Relaxed surfaces of LaNi2As2 (P4/nmm)

Miller indices refer to the conventional cell with roughly a = 4.2 Å, c = 9.4 Å. A slab's termination, or an adsorbate's site, needn't be the most stable one. Unless it was free, the lattice is the bulk crystal's, which may come from another functional.

A (100) slab (8 As, 4 La and 8 Ni atoms), relaxed in RPBE:
20
Lattice="4.3036 0 0 0 9.5808 0 0 0 22.0954" pbc="T T F"
As 1.076 4.73 7.525
As 3.228 8.376 7.785
Ni 3.228 5.848 7.868
La 3.228 2.405 7.961
Ni 1.076 9.433 8.232
Ni 3.228 0.025 9.887
Ni 1.076 3.732 9.857
La 1.076 7.105 9.882
As 3.228 4.784 9.978
As 1.076 1.289 10.096
As 3.228 8.292 11.999
As 1.076 4.797 12.118
La 3.228 2.476 12.214
Ni 3.228 5.848 12.238
Ni 1.076 9.556 12.208
Ni 3.228 0.148 13.864
La 1.076 7.176 14.134
Ni 1.076 3.733 14.228
As 1.076 1.205 14.311
As 3.228 4.85 14.57

A (100) slab with O added as an adsorbate (16 As, 8 La, 16 Ni and 1 O atoms), relaxed in RPBE with the first 20 atoms held:
41
Lattice="8.6073 0 0 0 9.5808 0 0 0 22.0954" pbc="T T F"
As 1.076 4.73 6.275
As 5.38 4.73 6.275
As 3.228 8.376 6.535
As 7.531 8.376 6.535
Ni 3.228 5.848 6.618
Ni 7.531 5.848 6.618
La 3.228 2.405 6.711
La 7.531 2.405 6.711
Ni 1.076 9.433 6.982
Ni 5.38 9.433 6.982
Ni 3.228 0.025 8.637
Ni 7.531 0.025 8.637
Ni 1.076 3.732 8.607
Ni 5.38 3.732 8.607
La 1.076 7.105 8.632
La 5.38 7.105 8.632
As 3.228 4.784 8.728
As 7.531 4.784 8.728
As 1.076 1.289 8.846
As 5.38 1.289 8.846
As 7.531 8.329 10.704
As 3.227 8.289 10.77
La 7.531 2.412 10.931
La 3.228 2.473 10.92
As 1.082 4.84 10.877
As 5.373 4.84 10.877
Ni 3.227 5.862 10.997
Ni 7.531 5.857 10.987
Ni 1.076 9.544 10.961
Ni 5.379 9.543 10.961
Ni 3.227 0.173 12.594
Ni 7.53 0.072 12.732
Ni 1.108 3.688 12.935
Ni 5.347 3.688 12.935
As 1.078 1.236 13.006
As 5.375 1.235 13.006
La 0.826 7.242 13.13
La 5.628 7.242 13.131
As 7.531 4.634 13.224
As 3.228 4.815 13.289
O 7.531 7.973 13.974

A (100) slab (16 As, 8 La and 16 Ni atoms), relaxed in RPBE with the first 20 atoms held:
40
Lattice="8.6073 0 0 0 9.5808 0 0 0 22.0954" pbc="T T F"
As 1.076 4.73 6.275
As 5.38 4.73 6.275
As 3.228 8.376 6.535
As 7.531 8.376 6.535
Ni 3.228 5.848 6.618
Ni 7.531 5.848 6.618
La 3.228 2.405 6.711
La 7.531 2.405 6.711
Ni 1.076 9.433 6.982
Ni 5.38 9.433 6.982
Ni 3.228 0.025 8.637
Ni 7.531 0.025 8.637
Ni 1.076 3.732 8.607
Ni 5.38 3.732 8.607
La 1.076 7.105 8.632
La 5.38 7.105 8.632
As 3.228 4.784 8.728
As 7.531 4.784 8.728
As 1.076 1.289 8.846
As 5.38 1.289 8.846
As 3.227 8.298 10.746
As 7.531 8.297 10.748
As 1.078 4.793 10.873
As 5.377 4.793 10.873
La 3.228 2.467 10.965
La 7.531 2.47 10.966
Ni 3.227 5.85 10.991
Ni 7.531 5.842 10.987
Ni 1.077 9.552 10.963
Ni 5.378 9.552 10.963
Ni 7.53 0.144 12.627
Ni 3.227 0.153 12.621
La 1.073 7.173 12.887
La 5.382 7.173 12.887
Ni 1.076 3.735 12.981
Ni 5.379 3.734 12.981
As 1.072 1.197 13.068
As 5.381 1.196 13.068
As 3.228 4.848 13.319
As 7.531 4.849 13.322
